Relaxed structures from a DFT study of atomic O adsorbed on Mo(110) precovered with 11.4 O per nm²

They can include metastable forms and reference structures, such as a clean host or a free molecule. Learned potentials proposed many of the starting structures, and made any amorphous part.

A slab (Mo100O21), relaxed in rev-vdW-DF2 with the first 50 atoms held:
121
Lattice="13.6343 0 0 -4.5448 12.8545 0 0 0 20" pbc="T T F"
Mo 0 0 6
Mo 2.727 0 6
Mo 5.454 0 6
Mo 8.181 0 6
Mo 10.907 0 6
Mo -0.909 2.571 6
Mo 1.818 2.571 6
Mo 4.545 2.571 6
Mo 7.272 2.571 6
Mo 9.998 2.571 6
Mo -1.818 5.142 6
Mo 0.909 5.142 6
Mo 3.636 5.142 6
Mo 6.363 5.142 6
Mo 9.089 5.142 6
Mo -2.727 7.713 6
Mo 0 7.713 6
Mo 2.727 7.713 6
Mo 5.454 7.713 6
Mo 8.181 7.713 6
Mo -3.636 10.284 6
Mo -0.909 10.284 6
Mo 1.818 10.284 6
Mo 4.545 10.284 6
Mo 7.272 10.284 6
Mo 0.909 1.286 8.226
Mo 3.636 1.286 8.226
Mo 6.363 1.286 8.226
Mo 9.089 1.286 8.226
Mo 11.816 1.286 8.226
Mo 0 3.856 8.226
Mo 2.727 3.856 8.226
Mo 5.454 3.856 8.226
Mo 8.181 3.856 8.226
Mo 10.907 3.856 8.226
Mo -0.909 6.427 8.226
Mo 1.818 6.427 8.226
Mo 4.545 6.427 8.226
Mo 7.272 6.427 8.226
Mo 9.999 6.427 8.226
Mo -1.818 8.998 8.226
Mo 0.909 8.998 8.226
Mo 3.636 8.998 8.226
Mo 6.363 8.998 8.226
Mo 9.089 8.998 8.226
Mo -2.727 11.569 8.226
Mo 0 11.569 8.226
Mo 2.727 11.569 8.226
Mo 5.454 11.569 8.226
Mo 8.181 11.569 8.226
Mo -0.902 2.597 10.444
Mo 9.082 5.191 10.428
Mo 5.494 7.686 10.449
Mo 8.172 7.768 10.425
Mo 1.855 10.181 10.45
Mo 4.579 10.236 10.436
Mo 7.257 10.345 10.436
Mo 0.95 12.758 10.447
Mo 0.004 0.014 10.473
Mo 10.891 0.046 10.468
Mo 1.839 2.536 10.463
Mo 4.588 2.484 10.458
Mo 7.318 2.542 10.46
Mo 9.988 2.606 10.479
Mo 0.931 5.105 10.466
Mo 3.68 5.056 10.462
Mo 6.407 5.12 10.452
Mo 11.808 5.148 10.479
Mo 2.768 7.62 10.463
Mo 0.014 7.665 10.468
Mo 10.901 7.717 10.48
Mo -0.895 10.238 10.466
Mo 9.994 10.291 10.481
Mo -1.801 12.814 10.466
Mo 3.69 12.812 10.488
Mo 6.477 0.857 12.649
Mo 3.753 1.095 12.721
Mo 1.015 1.275 12.722
Mo 11.895 1.47 12.664
Mo 5.585 3.438 12.677
Mo 2.857 3.667 12.719
Mo 0.1 3.833 12.714
Mo 10.905 4.043 12.672
Mo 8.169 4.172 12.669
Mo 4.69 6.003 12.68
Mo 1.945 6.237 12.726
Mo -0.806 6.413 12.718
Mo 9.982 6.613 12.667
Mo 7.274 6.735 12.658
Mo 3.785 8.578 12.671
Mo 1.039 8.803 12.72
Mo -1.709 8.984 12.72
Mo 9.088 9.172 12.667
Mo 6.362 9.31 12.665
Mo 2.883 11.132 12.663
Mo 0.129 11.377 12.717
Mo -2.61 11.553 12.719
Mo 8.22 11.72 12.655
Mo 9.01 1.639 12.834
Mo 5.46 11.911 12.806
O 6.47 5.094 13.637
O 5.568 7.661 13.634
O 4.678 10.247 13.647
O 7.362 2.534 13.664
O 3.49 12.79 13.705
O 10.439 0.711 13.849
O 5.078 0.134 13.912
O 2.305 0.308 13.925
O 13.155 0.445 13.858
O 4.19 2.708 13.915
O 1.396 2.889 13.919
O 12.203 3.101 13.871
O 3.288 5.281 13.915
O 0.486 5.459 13.916
O 11.289 5.643 13.85
O 2.386 7.855 13.911
O -0.419 8.03 13.92
O 10.394 8.201 13.854
O 1.464 10.419 13.901
O -1.322 10.6 13.922
O 9.505 10.757 13.856

A slab (Mo100O21), relaxed in rev-vdW-DF2 with the first 50 atoms held:
121
Lattice="13.6343 0 0 -4.5448 12.8545 0 0 0 20" pbc="T T F"
Mo 0 0 6
Mo 2.727 0 6
Mo 5.454 0 6
Mo 8.181 0 6
Mo 10.907 0 6
Mo -0.909 2.571 6
Mo 1.818 2.571 6
Mo 4.545 2.571 6
Mo 7.272 2.571 6
Mo 9.998 2.571 6
Mo -1.818 5.142 6
Mo 0.909 5.142 6
Mo 3.636 5.142 6
Mo 6.363 5.142 6
Mo 9.089 5.142 6
Mo -2.727 7.713 6
Mo 0 7.713 6
Mo 2.727 7.713 6
Mo 5.454 7.713 6
Mo 8.181 7.713 6
Mo -3.636 10.284 6
Mo -0.909 10.284 6
Mo 1.818 10.284 6
Mo 4.545 10.284 6
Mo 7.272 10.284 6
Mo 0.909 1.286 8.226
Mo 3.636 1.286 8.226
Mo 6.363 1.286 8.226
Mo 9.089 1.286 8.226
Mo 11.816 1.286 8.226
Mo 0 3.856 8.226
Mo 2.727 3.856 8.226
Mo 5.454 3.856 8.226
Mo 8.181 3.856 8.226
Mo 10.907 3.856 8.226
Mo -0.909 6.427 8.226
Mo 1.818 6.427 8.226
Mo 4.545 6.427 8.226
Mo 7.272 6.427 8.226
Mo 9.999 6.427 8.226
Mo -1.818 8.998 8.226
Mo 0.909 8.998 8.226
Mo 3.636 8.998 8.226
Mo 6.363 8.998 8.226
Mo 9.089 8.998 8.226
Mo -2.727 11.569 8.226
Mo 0 11.569 8.226
Mo 2.727 11.569 8.226
Mo 5.454 11.569 8.226
Mo 8.181 11.569 8.226
Mo 2.712 0.062 10.436
Mo 10.039 2.475 10.447
Mo 3.642 5.168 10.444
Mo -0.008 7.762 10.428
Mo -3.596 10.257 10.449
Mo -0.917 10.339 10.425
Mo -4.511 12.807 10.436
Mo 6.4 12.752 10.45
Mo 5.449 0.008 10.481
Mo -0.854 2.529 10.489
Mo 7.288 2.53 10.466
Mo 1.801 2.617 10.468
Mo 4.549 2.585 10.474
Mo -1.772 5.113 10.46
Mo 6.384 5.107 10.463
Mo 9.133 5.055 10.458
Mo 0.898 5.177 10.479
Mo 8.225 7.627 10.462
Mo -2.683 7.691 10.452
Mo 2.718 7.718 10.479
Mo 5.476 7.676 10.466
Mo 4.559 10.236 10.468
Mo 7.313 10.191 10.463
Mo 1.811 10.288 10.48
Mo 3.65 12.809 10.466
Mo 11.021 3.428 12.649
Mo 11.973 0.848 12.663
Mo 9.219 1.093 12.717
Mo 6.479 1.27 12.719
Mo 3.675 1.436 12.655
Mo 8.297 3.666 12.721
Mo 5.56 3.846 12.722
Mo 2.805 4.04 12.664
Mo 10.13 6.009 12.677
Mo 7.402 6.238 12.719
Mo 4.645 6.404 12.714
Mo 1.815 6.614 12.672
Mo -0.92 6.743 12.669
Mo 9.235 8.574 12.68
Mo 6.489 8.808 12.726
Mo 3.739 8.984 12.719
Mo 0.892 9.184 12.667
Mo -1.815 9.306 12.658
Mo 8.329 11.149 12.671
Mo 5.584 11.374 12.72
Mo 2.836 11.555 12.72
Mo -0.001 11.743 12.667
Mo -2.727 11.88 12.665
Mo 0.916 1.627 12.806
Mo -0.08 4.21 12.834
O -2.619 7.665 13.637
O -3.521 10.232 13.634
O -4.411 12.818 13.647
O 12.579 2.507 13.705
O -1.727 5.105 13.665
O 1.349 3.281 13.848
O 10.554 0.136 13.901
O 7.768 0.317 13.922
O 4.96 0.474 13.856
O 9.622 2.705 13.912
O 6.85 2.879 13.925
O 4.066 3.016 13.858
O 8.734 5.279 13.915
O 5.94 5.46 13.919
O 3.113 5.671 13.871
O 7.833 7.853 13.915
O 5.03 8.03 13.916
O 2.199 8.214 13.85
O 6.931 10.426 13.911
O 4.126 10.601 13.92
O 1.304 10.772 13.854

A slab (Mo100O21), relaxed in rev-vdW-DF2 with the first 50 atoms held:
121
Lattice="13.6343 0 0 -4.5448 12.8545 0 0 0 20" pbc="T T F"
Mo 0 0 6
Mo 2.727 0 6
Mo 5.454 0 6
Mo 8.181 0 6
Mo 10.907 0 6
Mo -0.909 2.571 6
Mo 1.818 2.571 6
Mo 4.545 2.571 6
Mo 7.272 2.571 6
Mo 9.998 2.571 6
Mo -1.818 5.142 6
Mo 0.909 5.142 6
Mo 3.636 5.142 6
Mo 6.363 5.142 6
Mo 9.089 5.142 6
Mo -2.727 7.713 6
Mo 0 7.713 6
Mo 2.727 7.713 6
Mo 5.454 7.713 6
Mo 8.181 7.713 6
Mo -3.636 10.284 6
Mo -0.909 10.284 6
Mo 1.818 10.284 6
Mo 4.545 10.284 6
Mo 7.272 10.284 6
Mo 0.909 1.286 8.226
Mo 3.636 1.286 8.226
Mo 6.363 1.286 8.226
Mo 9.089 1.286 8.226
Mo 11.816 1.286 8.226
Mo 0 3.856 8.226
Mo 2.727 3.856 8.226
Mo 5.454 3.856 8.226
Mo 8.181 3.856 8.226
Mo 10.907 3.856 8.226
Mo -0.909 6.427 8.226
Mo 1.818 6.427 8.226
Mo 4.545 6.427 8.226
Mo 7.272 6.427 8.226
Mo 9.999 6.427 8.226
Mo -1.818 8.998 8.226
Mo 0.909 8.998 8.226
Mo 3.636 8.998 8.226
Mo 6.363 8.998 8.226
Mo 9.089 8.998 8.226
Mo -2.727 11.569 8.226
Mo 0 11.569 8.226
Mo 2.727 11.569 8.226
Mo 5.454 11.569 8.226
Mo 8.181 11.569 8.226
Mo 6.407 5.115 10.443
Mo 9.082 5.189 10.429
Mo 5.505 7.673 10.429
Mo 8.177 7.764 10.424
Mo 1.842 10.183 10.434
Mo 7.268 10.336 10.438
Mo 0.938 12.765 10.444
Mo 0.004 0.026 10.459
Mo 10.883 0.03 10.517
Mo 1.845 2.543 10.463
Mo 4.588 2.487 10.462
Mo 7.316 2.541 10.453
Mo -0.902 2.59 10.453
Mo 9.989 2.598 10.477
Mo 0.938 5.108 10.469
Mo 3.681 5.067 10.463
Mo 11.812 5.142 10.476
Mo 2.792 7.634 10.476
Mo 0.017 7.666 10.462
Mo 10.904 7.712 10.481
Mo -0.899 10.241 10.463
Mo 4.592 10.247 10.464
Mo -3.626 10.297 10.467
Mo -1.804 12.822 10.465
Mo 3.674 12.813 10.469
Mo 6.458 0.86 12.644
Mo 3.839 8.699 12.637
Mo 9.151 9.135 12.647
Mo 2.78 11.137 12.647
Mo 3.746 1.102 12.722
Mo 1.001 1.262 12.719
Mo 11.877 1.449 12.691
Mo 5.585 3.451 12.673
Mo 2.86 3.683 12.719
Mo 0.104 3.83 12.712
Mo 10.909 4.033 12.669
Mo 8.171 4.166 12.66
Mo 4.702 6.019 12.654
Mo 1.96 6.268 12.734
Mo -0.792 6.408 12.712
Mo 10.002 6.585 12.665
Mo 7.277 6.739 12.661
Mo 1.023 8.797 12.707
Mo -1.703 8.973 12.725
Mo 6.466 9.287 12.693
Mo 0.078 11.38 12.716
Mo -2.627 11.551 12.725
Mo 8.262 11.709 12.664
Mo 9.016 1.64 12.828
Mo 5.273 11.867 12.869
O 6.469 5.108 13.635
O 5.52 7.731 13.624
O 7.366 2.525 13.654
O 3.559 12.715 13.691
O 6.713 10.905 13.823
O 5.066 0.135 13.911
O 2.297 0.304 13.922
O 13.161 0.471 13.886
O 10.4 0.749 13.876
O 4.19 2.717 13.913
O 1.401 2.887 13.907
O 12.21 3.096 13.867
O 3.3 5.304 13.908
O 0.507 5.462 13.907
O 11.309 5.626 13.851
O 2.441 7.912 13.861
O -0.417 8.021 13.93
O 10.415 8.162 13.861
O 1.421 10.416 13.903
O -1.345 10.582 13.933
O 9.518 10.7 13.869

A slab (Mo100O21), relaxed in rev-vdW-DF2 with the first 50 atoms held:
121
Lattice="13.6343 0 0 -4.5448 12.8545 0 0 0 20" pbc="T T F"
Mo 0 0 6
Mo 2.727 0 6
Mo 5.454 0 6
Mo 8.181 0 6
Mo 10.907 0 6
Mo -0.909 2.571 6
Mo 1.818 2.571 6
Mo 4.545 2.571 6
Mo 7.272 2.571 6
Mo 9.998 2.571 6
Mo -1.818 5.142 6
Mo 0.909 5.142 6
Mo 3.636 5.142 6
Mo 6.363 5.142 6
Mo 9.089 5.142 6
Mo -2.727 7.713 6
Mo 0 7.713 6
Mo 2.727 7.713 6
Mo 5.454 7.713 6
Mo 8.181 7.713 6
Mo -3.636 10.284 6
Mo -0.909 10.284 6
Mo 1.818 10.284 6
Mo 4.545 10.284 6
Mo 7.272 10.284 6
Mo 0.909 1.286 8.226
Mo 3.636 1.286 8.226
Mo 6.363 1.286 8.226
Mo 9.089 1.286 8.226
Mo 11.816 1.286 8.226
Mo 0 3.856 8.226
Mo 2.727 3.856 8.226
Mo 5.454 3.856 8.226
Mo 8.181 3.856 8.226
Mo 10.907 3.856 8.226
Mo -0.909 6.427 8.226
Mo 1.818 6.427 8.226
Mo 4.545 6.427 8.226
Mo 7.272 6.427 8.226
Mo 9.999 6.427 8.226
Mo -1.818 8.998 8.226
Mo 0.909 8.998 8.226
Mo 3.636 8.998 8.226
Mo 6.363 8.998 8.226
Mo 9.089 8.998 8.226
Mo -2.727 11.569 8.226
Mo 0 11.569 8.226
Mo 2.727 11.569 8.226
Mo 5.454 11.569 8.226
Mo 8.181 11.569 8.226
Mo 10.036 2.474 10.449
Mo 3.644 5.171 10.44
Mo -0.006 7.763 10.426
Mo -3.614 10.266 10.442
Mo -0.921 10.357 10.446
Mo -4.515 12.803 10.445
Mo 5.445 0.013 10.463
Mo 2.706 0.065 10.455
Mo -0.854 2.53 10.498
Mo 7.279 2.534 10.464
Mo 1.819 2.61 10.482
Mo 4.54 2.594 10.451
Mo -1.774 5.114 10.463
Mo 6.382 5.118 10.459
Mo 9.128 5.057 10.457
Mo 0.898 5.176 10.483
Mo 8.22 7.633 10.463
Mo -2.686 7.705 10.453
Mo 2.717 7.718 10.482
Mo 5.471 7.679 10.47
Mo 4.554 10.24 10.47
Mo 7.308 10.193 10.465
Mo 1.824 10.278 10.465
Mo 3.652 12.806 10.458
Mo 6.397 12.754 10.454
Mo 6.469 1.304 12.644
Mo -1.852 9.277 12.648
Mo 0.002 11.682 12.595
Mo 11.958 0.855 12.675
Mo 9.209 1.107 12.714
Mo 11.02 3.43 12.651
Mo 8.3 3.688 12.721
Mo 5.549 3.86 12.705
Mo 2.816 4.011 12.653
Mo 10.118 6.017 12.679
Mo 7.389 6.247 12.72
Mo 4.633 6.41 12.716
Mo 1.812 6.599 12.667
Mo -0.934 6.748 12.673
Mo 9.209 8.584 12.678
Mo 6.474 8.827 12.738
Mo 3.731 8.995 12.716
Mo 0.878 9.157 12.668
Mo 8.327 11.193 12.654
Mo 5.564 11.381 12.723
Mo 2.77 11.588 12.719
Mo -2.716 11.856 12.687
Mo 3.715 1.409 12.757
Mo 0.84 1.667 12.792
Mo -0.098 4.237 12.849
O -2.635 7.653 13.649
O -3.536 10.217 13.645
O 0.104 0.002 13.672
O 12.587 2.514 13.718
O -1.743 5.113 13.677
O 1.337 3.301 13.838
O 2.187 8.205 13.845
O 10.523 0.152 13.906
O 7.709 0.359 13.889
O 9.614 2.721 13.913
O 6.826 2.861 13.887
O 4.098 2.988 13.882
O 8.725 5.289 13.92
O 5.932 5.463 13.919
O 3.097 5.649 13.864
O 7.818 7.859 13.918
O 5.016 8.035 13.918
O 6.914 10.441 13.914
O 4.084 10.623 13.907
O 1.264 10.769 13.857
O -1.274 12.67 13.878

A slab (Mo100O20), relaxed in rev-vdW-DF2 with the first 50 atoms held:
120
Lattice="13.6343 0 0 -4.5448 12.8545 0 0 0 20" pbc="T T F"
Mo 0 0 6
Mo 2.727 0 6
Mo 5.454 0 6
Mo 8.181 0 6
Mo 10.907 0 6
Mo -0.909 2.571 6
Mo 1.818 2.571 6
Mo 4.545 2.571 6
Mo 7.272 2.571 6
Mo 9.998 2.571 6
Mo -1.818 5.142 6
Mo 0.909 5.142 6
Mo 3.636 5.142 6
Mo 6.363 5.142 6
Mo 9.089 5.142 6
Mo -2.727 7.713 6
Mo 0 7.713 6
Mo 2.727 7.713 6
Mo 5.454 7.713 6
Mo 8.181 7.713 6
Mo -3.636 10.284 6
Mo -0.909 10.284 6
Mo 1.818 10.284 6
Mo 4.545 10.284 6
Mo 7.272 10.284 6
Mo 0.909 1.286 8.226
Mo 3.636 1.286 8.226
Mo 6.363 1.286 8.226
Mo 9.089 1.286 8.226
Mo 11.816 1.286 8.226
Mo 0 3.856 8.226
Mo 2.727 3.856 8.226
Mo 5.454 3.856 8.226
Mo 8.181 3.856 8.226
Mo 10.907 3.856 8.226
Mo -0.909 6.427 8.226
Mo 1.818 6.427 8.226
Mo 4.545 6.427 8.226
Mo 7.272 6.427 8.226
Mo 9.999 6.427 8.226
Mo -1.818 8.998 8.226
Mo 0.909 8.998 8.226
Mo 3.636 8.998 8.226
Mo 6.363 8.998 8.226
Mo 9.089 8.998 8.226
Mo -2.727 11.569 8.226
Mo 0 11.569 8.226
Mo 2.727 11.569 8.226
Mo 5.454 11.569 8.226
Mo 8.181 11.569 8.226
Mo 10.9 0.051 10.429
Mo 9.991 2.622 10.429
Mo 9.082 5.192 10.429
Mo 8.173 7.763 10.429
Mo 7.264 10.334 10.429
Mo 13.627 0.007 10.481
Mo 1.833 2.527 10.469
Mo 4.589 2.48 10.463
Mo 7.315 2.549 10.457
Mo 12.718 2.578 10.481
Mo 0.924 5.098 10.469
Mo 3.679 5.051 10.463
Mo 6.407 5.12 10.457
Mo 11.809 5.149 10.481
Mo 2.771 7.622 10.463
Mo 0.015 7.669 10.469
Mo 5.498 7.691 10.457
Mo 10.9 7.72 10.482
Mo -0.894 10.24 10.469
Mo 1.862 10.193 10.463
Mo 4.589 10.261 10.457
Mo 9.991 10.29 10.481
Mo -1.803 12.811 10.469
Mo 0.952 12.764 10.463
Mo 3.68 12.832 10.457
Mo 6.511 0.844 12.688
Mo 3.765 1.088 12.724
Mo 1.009 1.275 12.724
Mo 11.8 1.475 12.669
Mo 9.098 1.558 12.667
Mo 5.602 3.415 12.688
Mo 2.856 3.659 12.724
Mo 0.099 3.846 12.724
Mo 10.89 4.046 12.669
Mo 8.19 4.129 12.667
Mo 4.693 5.986 12.689
Mo 1.947 6.229 12.724
Mo -0.81 6.417 12.724
Mo 9.981 6.617 12.669
Mo 7.281 6.699 12.667
Mo 3.784 8.557 12.689
Mo 1.038 8.8 12.724
Mo -1.719 8.988 12.724
Mo 9.072 9.188 12.669
Mo 6.372 9.271 12.667
Mo 2.875 11.128 12.689
Mo 0.13 11.371 12.724
Mo -2.627 11.559 12.724
Mo 5.463 11.842 12.667
Mo 8.164 11.759 12.669
O 7.394 2.491 13.647
O 6.486 5.062 13.647
O 5.577 7.633 13.647
O 4.667 10.204 13.647
O 3.76 12.774 13.647
O 5.103 0.131 13.918
O 2.302 0.323 13.924
O 13.105 0.498 13.855
O 4.194 2.701 13.919
O 1.393 2.894 13.924
O 12.196 3.069 13.855
O 3.285 5.272 13.92
O 0.484 5.465 13.924
O 11.287 5.64 13.855
O 2.376 7.843 13.919
O -0.425 8.035 13.924
O 10.378 8.211 13.855
O 1.468 10.415 13.919
O -1.334 10.606 13.924
O 9.469 10.782 13.855
